Relaxed surfaces of IrSb2 (P21/c)

Miller indices refer to the conventional cell with roughly a = 6.6 Å, b = 6.6 Å, c = 6.7 Å, beta = 115.2°. A slab's termination, or an adsorbate's site, needn't be the most stable one. Unless it was free, the lattice is the bulk crystal's, which may come from another functional.

A (100) slab (8 Ir and 16 Sb atoms), relaxed in RPBE:
24
Lattice="6.6748 0 0 0 6.8332 0 0 0 24.7204" pbc="T T F"
Sb 4.279 1.795 7.29
Sb 5.734 5.211 7.29
Ir 6.6 2.847 8.027
Ir 3.412 6.263 8.027
Sb 0.95 0.41 8.234
Sb 2.388 3.826 8.234
Sb 4.274 0.258 10.309
Sb 5.738 3.675 10.309
Ir 0.027 1.22 10.693
Ir 3.31 4.636 10.693
Sb 2.443 2.188 11.451
Sb 0.895 5.605 11.451
Sb 5.78 1.228 13.269
Sb 4.232 4.645 13.269
Ir 3.365 2.197 14.028
Ir 6.648 5.613 14.028
Sb 0.937 3.159 14.412
Sb 2.401 6.575 14.412
Sb 4.287 3.007 16.487
Sb 5.725 6.424 16.487
Ir 3.262 0.57 16.693
Ir 0.075 3.987 16.693
Sb 0.941 1.622 17.431
Sb 2.396 5.039 17.431

A (100) slab with H added as an adsorbate (1 H, 8 Ir and 16 Sb atoms), relaxed in RPBE with the first 16 atoms held:
25
Lattice="6.6748 0 0 0 6.8332 0 0 0 24.7204" pbc="T T F"
Sb 4.279 1.795 6.04
Sb 5.734 5.211 6.04
Ir 6.6 2.847 6.777
Ir 3.412 6.263 6.777
Sb 0.95 0.41 6.984
Sb 2.388 3.826 6.984
Sb 4.274 0.258 9.059
Sb 5.738 3.675 9.059
Ir 0.027 1.22 9.443
Ir 3.31 4.636 9.443
Sb 2.443 2.188 10.201
Sb 0.895 5.605 10.201
Sb 5.78 1.228 12.019
Sb 4.232 4.645 12.019
Ir 3.365 2.197 12.778
Ir 6.648 5.613 12.778
Sb 0.936 3.154 13.165
Sb 2.406 6.573 13.201
Sb 4.289 3.097 15.201
Sb 5.761 6.513 15.201
Ir 0.071 4.059 15.417
Ir 3.321 0.711 15.54
Sb 2.367 5.083 16.125
Sb 0.925 1.698 16.231
H 3.713 0.784 17.1

A (100) slab with H added as an adsorbate (1 H, 8 Ir and 16 Sb atoms), relaxed in RPBE with the first 16 atoms held:
25
Lattice="6.6748 0 0 0 6.8332 0 0 0 24.7204" pbc="T T F"
Sb 4.279 1.795 6.04
Sb 5.734 5.211 6.04
Ir 6.6 2.847 6.777
Ir 3.412 6.263 6.777
Sb 0.95 0.41 6.984
Sb 2.388 3.826 6.984
Sb 4.274 0.258 9.059
Sb 5.738 3.675 9.059
Ir 0.027 1.22 9.443
Ir 3.31 4.636 9.443
Sb 2.443 2.188 10.201
Sb 0.895 5.605 10.201
Sb 5.78 1.228 12.019
Sb 4.232 4.645 12.019
Ir 3.365 2.197 12.778
Ir 6.648 5.613 12.778
Sb 0.943 3.181 13.16
Sb 2.406 6.573 13.164
Sb 5.706 6.341 15.218
Sb 4.283 2.923 15.298
Ir 3.273 0.472 15.473
Ir 0.064 3.912 15.465
Sb 0.931 1.499 16.203
Sb 2.375 4.948 16.194
H 0.621 1.349 17.901
